Relaxed crystal structures

ZrAl2 (Imma), relaxed in r2SCAN:
{"group": "Imma", "cell": {"a": 4.167, "b": 6.611, "c": 7.887}, "sites": [["Zr", "4e", 0, 0.25, 0.0613], ["Al", "8h", 0, 0.0447, 0.6589]]}

ZrBi2 (Pnma), relaxed in r2SCAN:
{"group": "Pnma", "cell": {"a": 7.776, "b": 4.163, "c": 10.005}, "sites": [["Zr", "4c", 0.2585, 0.25, 0.1595], ["Bi", "4c", 0.8656, 0.25, 0.048], ["Bi", "4c", 0.9392, 0.25, 0.653]]}

ZrAl2 (I41/amd), relaxed in r2SCAN:
{"group": "I4_1/amd", "origin": 1, "cell": {"a": 4.111, "c": 25.479}, "sites": [["Zr", "8e", 0, 0, 0.0766], ["Al", "8e", 0, 0, 0.2502], ["Al", "8e", 0, 0, 0.4142]]}
